Relaxed structures from a DFT study of HCOOH adsorbed on Si0.5Ge0.5(100)-(2×1), with one H on each dimer atom

They can include metastable forms and reference structures, such as a clean host or a free molecule. Learned potentials proposed many of the starting structures, and made any amorphous part.

A slab (CGe28H26O2Si28), relaxed in r2SCAN+rVV10 with the first 32 atoms held:
85
Lattice="11.0667 0 0 0 11.0667 0 0 0 28" pbc="T T F"
H 3.598 0.842 5.015
H 9.121 0.841 5.006
H 4.704 1.916 5.021
H 10.257 1.954 5.036
H 0.807 3.582 5.037
H 6.372 3.599 5.017
H 1.93 4.685 5.029
H 7.483 4.721 5.046
H 9.133 6.326 5.044
H 3.584 6.371 5
H 4.724 7.489 5.036
H 10.237 7.505 5.044
H 0.831 9.102 5.049
H 6.342 9.119 5.042
H 1.928 10.234 5.017
H 7.467 10.225 5.018
Ge 2.767 0 5.959
Ge 8.3 0 5.959
Si 0 2.767 5.959
Ge 5.533 2.767 5.959
Ge 2.767 5.533 5.959
Si 8.3 5.533 5.959
Si 0 8.3 5.959
Si 5.533 8.3 5.959
Si 1.383 1.383 7.343
Ge 6.917 1.383 7.343
Si 4.15 4.15 7.343
Ge 9.683 4.15 7.343
Si 1.383 6.917 7.343
Si 6.917 6.917 7.343
Ge 4.15 9.683 7.343
Ge 9.683 9.683 7.343
Si 2.726 2.806 8.674
Si 0.049 5.513 8.702
Ge 5.534 5.533 8.72
Ge 2.753 8.279 8.742
Si 8.258 8.305 8.689
Si 5.551 11.047 8.715
Ge 11.064 0.044 8.76
Ge 8.333 2.738 8.787
Ge 4.12 1.384 9.985
Ge 9.668 6.904 9.985
Si 1.367 4.126 10.132
Si 6.933 4.16 10.059
Si 1.393 9.7 10.057
Si 9.71 1.391 10.231
Ge 4.165 6.922 10.22
Ge 6.912 9.673 10.172
Si 8.279 5.546 11.349
Ge 5.541 2.769 11.369
Ge 11.045 8.334 11.368
Si 2.768 11.056 11.353
Si 0.037 2.755 11.573
Ge 2.728 5.494 11.607
Si 5.542 8.311 11.637
Ge 8.345 11.054 11.655
Si 1.455 1.281 12.82
Ge 9.641 4.24 12.835
Si 6.994 6.844 12.838
Si 4.082 9.776 12.833
Ge 6.827 1.429 12.949
Ge 4.22 4.077 12.936
Ge 1.288 6.987 12.917
Si 9.781 9.606 12.938
Si 4.979 0.462 14.112
Ge 3.249 2.184 14.138
Ge 7.765 3.347 14.127
Si 6.052 5.092 14.098
Si 10.532 6.042 14.125
Ge 8.807 7.768 14.123
Ge 2.271 8.872 14.117
Si 0.518 10.586 14.081
O 8.344 10.996 15.342
H 5.301 0.05 15.511
H 5.721 5.494 15.498
H 10.873 5.632 15.519
H 0.21 11 15.481
H 2.823 2.528 15.575
H 8.195 3.081 15.594
H 8.381 8.085 15.564
H 2.678 8.525 15.56
C 8.015 10.959 16.5
H 7.863 1.748 16.689
H 7.894 10.036 17.083
O 7.746 0.956 17.252

A slab (CGe28H26O2Si28), relaxed in r2SCAN+rVV10 with the first 32 atoms held:
85
Lattice="11.0667 0 0 0 11.0667 0 0 0 28" pbc="T T F"
H 3.598 0.842 5.015
H 9.121 0.841 5.006
H 4.704 1.916 5.021
H 10.257 1.954 5.036
H 0.807 3.582 5.037
H 6.372 3.599 5.017
H 1.93 4.685 5.029
H 7.483 4.721 5.046
H 9.133 6.326 5.044
H 3.584 6.371 5
H 4.724 7.489 5.036
H 10.237 7.505 5.044
H 0.831 9.102 5.049
H 6.342 9.119 5.042
H 1.928 10.234 5.017
H 7.467 10.225 5.018
Ge 2.767 0 5.959
Ge 8.3 0 5.959
Si 0 2.767 5.959
Ge 5.533 2.767 5.959
Ge 2.767 5.533 5.959
Si 8.3 5.533 5.959
Si 0 8.3 5.959
Si 5.533 8.3 5.959
Si 1.383 1.383 7.343
Ge 6.917 1.383 7.343
Si 4.15 4.15 7.343
Ge 9.683 4.15 7.343
Si 1.383 6.917 7.343
Si 6.917 6.917 7.343
Ge 4.15 9.683 7.343
Ge 9.683 9.683 7.343
Si 2.724 2.806 8.673
Si 0.05 5.513 8.703
Ge 5.534 5.534 8.719
Ge 2.752 8.279 8.742
Si 8.259 8.304 8.689
Si 5.551 11.047 8.715
Ge 11.064 0.044 8.761
Ge 8.334 2.738 8.787
Ge 4.118 1.384 9.983
Ge 9.667 6.903 9.987
Si 1.365 4.124 10.134
Si 6.931 4.16 10.056
Si 1.393 9.7 10.059
Si 9.712 1.392 10.232
Ge 4.164 6.92 10.218
Ge 6.914 9.674 10.171
Ge 5.538 2.77 11.363
Si 8.282 5.538 11.35
Ge 11.044 8.333 11.371
Si 2.771 11.056 11.354
Si 0.035 2.756 11.58
Ge 2.729 5.489 11.606
Si 5.541 8.312 11.632
Ge 8.34 11.062 11.654
Si 1.46 1.282 12.823
Ge 9.628 4.228 12.847
Si 6.983 6.835 12.828
Si 4.089 9.777 12.834
Ge 6.827 1.443 12.942
Ge 4.223 4.076 12.936
Ge 1.292 6.984 12.915
Si 9.783 9.619 12.938
Si 4.994 0.46 14.113
Ge 3.258 2.179 14.141
Si 6.057 5.084 14.101
Si 10.539 6.032 14.121
Ge 8.812 7.756 14.09
Ge 2.28 8.865 14.114
Si 0.532 10.58 14.082
Ge 7.764 3.334 14.159
O 8.42 0.163 15.319
H 5.33 0.045 15.507
H 5.711 5.508 15.491
H 10.864 5.646 15.526
H 8.361 8.052 15.543
H 0.233 10.981 15.487
H 2.828 2.525 15.576
H 8.161 3.041 15.615
H 2.682 8.519 15.558
C 8.493 0.163 16.521
H 8.525 9.367 16.688
H 8.516 1.07 17.142
O 8.555 10.142 17.284

A slab (CGe28H26O2Si28), relaxed in r2SCAN+rVV10 with the first 32 atoms held:
85
Lattice="11.0667 0 0 0 11.0667 0 0 0 28" pbc="T T F"
H 3.598 0.842 5.015
H 9.121 0.841 5.006
H 4.704 1.916 5.021
H 10.257 1.954 5.036
H 0.807 3.582 5.037
H 6.372 3.599 5.017
H 1.93 4.685 5.029
H 7.483 4.721 5.046
H 9.133 6.326 5.044
H 3.584 6.371 5
H 4.724 7.489 5.036
H 10.237 7.505 5.044
H 0.831 9.102 5.049
H 6.342 9.119 5.042
H 1.928 10.234 5.017
H 7.467 10.225 5.018
Ge 2.767 0 5.959
Ge 8.3 0 5.959
Si 0 2.767 5.959
Ge 5.533 2.767 5.959
Ge 2.767 5.533 5.959
Si 8.3 5.533 5.959
Si 0 8.3 5.959
Si 5.533 8.3 5.959
Si 1.383 1.383 7.343
Ge 6.917 1.383 7.343
Si 4.15 4.15 7.343
Ge 9.683 4.15 7.343
Si 1.383 6.917 7.343
Si 6.917 6.917 7.343
Ge 4.15 9.683 7.343
Ge 9.683 9.683 7.343
Si 2.724 2.806 8.673
Si 0.05 5.513 8.703
Ge 5.534 5.534 8.719
Ge 2.752 8.279 8.742
Si 8.258 8.304 8.689
Si 5.551 11.047 8.715
Ge 11.064 0.044 8.761
Ge 8.334 2.738 8.787
Ge 4.119 1.385 9.983
Ge 9.667 6.903 9.988
Si 1.366 4.125 10.133
Si 6.931 4.16 10.056
Si 1.393 9.7 10.059
Si 9.712 1.391 10.232
Ge 4.165 6.921 10.218
Ge 6.914 9.673 10.171
Si 8.282 5.539 11.35
Ge 5.539 2.77 11.364
Ge 11.044 8.333 11.372
Si 2.772 11.056 11.353
Si 0.035 2.757 11.577
Ge 2.731 5.49 11.607
Si 5.541 8.312 11.634
Ge 8.339 11.063 11.655
Si 1.462 1.284 12.819
Ge 9.629 4.228 12.845
Si 6.984 6.833 12.829
Si 4.089 9.779 12.834
Ge 6.827 1.442 12.945
Ge 4.225 4.075 12.937
Ge 1.292 6.985 12.915
Si 9.781 9.619 12.939
Si 4.993 0.46 14.116
Ge 3.258 2.18 14.14
Si 6.059 5.082 14.103
Si 10.539 6.031 14.12
Ge 8.812 7.754 14.093
Ge 2.28 8.866 14.115
Si 0.533 10.583 14.076
Ge 7.768 3.332 14.159
O 8.348 0.122 15.348
H 5.324 0.045 15.51
H 5.714 5.505 15.493
H 10.867 5.644 15.524
H 8.359 8.047 15.545
H 0.235 10.992 15.481
H 2.825 2.526 15.574
H 8.174 3.036 15.612
H 2.679 8.523 15.56
C 8.647 0.131 16.515
H 8.778 9.338 16.668
H 8.759 1.04 17.121
O 8.891 10.116 17.25

A slab (CGe28H26O2Si28), relaxed in r2SCAN+rVV10 with the first 32 atoms held:
85
Lattice="11.0667 0 0 0 11.0667 0 0 0 28" pbc="T T F"
H 3.598 0.842 5.015
H 9.121 0.841 5.006
H 4.704 1.916 5.021
H 10.257 1.954 5.036
H 0.807 3.582 5.037
H 6.372 3.599 5.017
H 1.93 4.685 5.029
H 7.483 4.721 5.046
H 9.133 6.326 5.044
H 3.584 6.371 5
H 4.724 7.489 5.036
H 10.237 7.505 5.044
H 0.831 9.102 5.049
H 6.342 9.119 5.042
H 1.928 10.234 5.017
H 7.467 10.225 5.018
Ge 2.767 0 5.959
Ge 8.3 0 5.959
Si 0 2.767 5.959
Ge 5.533 2.767 5.959
Ge 2.767 5.533 5.959
Si 8.3 5.533 5.959
Si 0 8.3 5.959
Si 5.533 8.3 5.959
Si 1.383 1.383 7.343
Ge 6.917 1.383 7.343
Si 4.15 4.15 7.343
Ge 9.683 4.15 7.343
Si 1.383 6.917 7.343
Si 6.917 6.917 7.343
Ge 4.15 9.683 7.343
Ge 9.683 9.683 7.343
Si 2.724 2.808 8.676
Si 0.048 5.513 8.701
Ge 5.533 5.534 8.721
Ge 2.754 8.278 8.741
Si 8.258 8.303 8.69
Si 5.549 11.049 8.714
Ge 11.065 0.045 8.761
Ge 8.334 2.739 8.786
Ge 4.119 1.386 9.986
Ge 9.665 6.9 9.988
Si 1.362 4.128 10.133
Si 6.937 4.164 10.057
Si 1.395 9.699 10.056
Si 9.714 1.396 10.231
Ge 4.162 6.92 10.221
Ge 6.906 9.67 10.168
Ge 5.548 2.77 11.363
Si 8.283 5.539 11.358
Ge 11.057 8.32 11.366
Si 2.77 11.053 11.355
Si 0.032 2.766 11.582
Ge 2.722 5.493 11.609
Si 5.537 8.312 11.638
Ge 8.343 11.055 11.639
Si 1.451 1.281 12.814
Si 6.998 6.852 12.833
Si 4.078 9.772 12.841
Ge 6.839 1.439 12.941
Ge 4.232 4.085 12.928
Ge 9.627 4.234 12.863
Ge 1.29 6.986 12.935
Si 9.785 9.604 12.914
Si 5.001 0.454 14.108
Ge 3.262 2.171 14.118
Si 6.052 5.116 14.111
Si 10.526 6.048 14.14
Ge 8.802 7.782 14.127
Ge 2.271 8.87 14.137
Si 0.515 10.586 14.073
Ge 7.76 3.336 14.17
H 5.335 0.056 15.507
H 3.077 4.767 15.519
H 10.869 5.649 15.537
H 0.167 11.008 15.463
H 2.831 2.522 15.559
H 8.171 2.992 15.613
O 5.67 5.7 15.61
H 8.37 8.156 15.552
H 2.668 8.535 15.579
O 3.403 5.443 16.125
H 4.858 4.04 16.542
C 4.713 5.128 16.489
H 4.891 5.58 17.464

A slab (CGe28H26O2Si28), relaxed in r2SCAN+rVV10 with the first 32 atoms held:
85
Lattice="11.0667 0 0 0 11.0667 0 0 0 28" pbc="T T F"
H 3.598 0.842 5.015
H 9.121 0.841 5.006
H 4.704 1.916 5.021
H 10.257 1.954 5.036
H 0.807 3.582 5.037
H 6.372 3.599 5.017
H 1.93 4.685 5.029
H 7.483 4.721 5.046
H 9.133 6.326 5.044
H 3.584 6.371 5
H 4.724 7.489 5.036
H 10.237 7.505 5.044
H 0.831 9.102 5.049
H 6.342 9.119 5.042
H 1.928 10.234 5.017
H 7.467 10.225 5.018
Ge 2.767 0 5.959
Ge 8.3 0 5.959
Si 0 2.767 5.959
Ge 5.533 2.767 5.959
Ge 2.767 5.533 5.959
Si 8.3 5.533 5.959
Si 0 8.3 5.959
Si 5.533 8.3 5.959
Si 1.383 1.383 7.343
Ge 6.917 1.383 7.343
Si 4.15 4.15 7.343
Ge 9.683 4.15 7.343
Si 1.383 6.917 7.343
Si 6.917 6.917 7.343
Ge 4.15 9.683 7.343
Ge 9.683 9.683 7.343
Si 2.724 2.806 8.676
Si 0.046 5.513 8.703
Ge 5.534 5.534 8.721
Ge 2.756 8.277 8.741
Si 8.257 8.304 8.69
Si 5.548 11.048 8.713
Ge 11.065 0.045 8.761
Ge 8.334 2.74 8.786
Ge 4.118 1.383 9.987
Ge 9.66 6.898 9.989
Si 1.362 4.127 10.133
Si 6.935 4.162 10.058
Si 1.4 9.702 10.054
Si 9.716 1.399 10.23
Ge 4.163 6.92 10.222
Ge 6.903 9.669 10.169
Ge 5.543 2.77 11.362
Si 8.278 5.536 11.365
Ge 11.06 8.321 11.356
Si 2.772 11.053 11.361
Si 0.037 2.762 11.583
Ge 2.725 5.49 11.607
Si 5.535 8.312 11.643
Ge 8.336 11.064 11.635
Si 1.461 1.285 12.823
Si 6.978 6.837 12.844
Si 4.08 9.773 12.85
Ge 6.831 1.442 12.944
Ge 4.218 4.068 12.928
Ge 9.627 4.227 12.861
Ge 1.294 6.989 12.926
Si 9.792 9.618 12.893
Si 4.995 0.458 14.118
Ge 3.259 2.179 14.145
Si 6.018 5.086 14.121
Si 10.535 6.041 14.127
Ge 8.822 7.781 14.086
Ge 2.269 8.872 14.138
Si 0.514 10.587 14.071
Ge 7.761 3.34 14.173
H 5.348 0.043 15.508
H 10.855 5.666 15.536
H 6.391 8.133 15.498
H 8.411 8.177 15.524
H 0.153 11 15.46
H 2.832 2.533 15.577
H 8.174 2.993 15.615
O 5.466 5.485 15.627
H 2.652 8.531 15.582
O 5.62 7.793 15.97
C 5.93 6.525 16.469
H 7.011 6.42 16.63
H 5.394 6.405 17.41
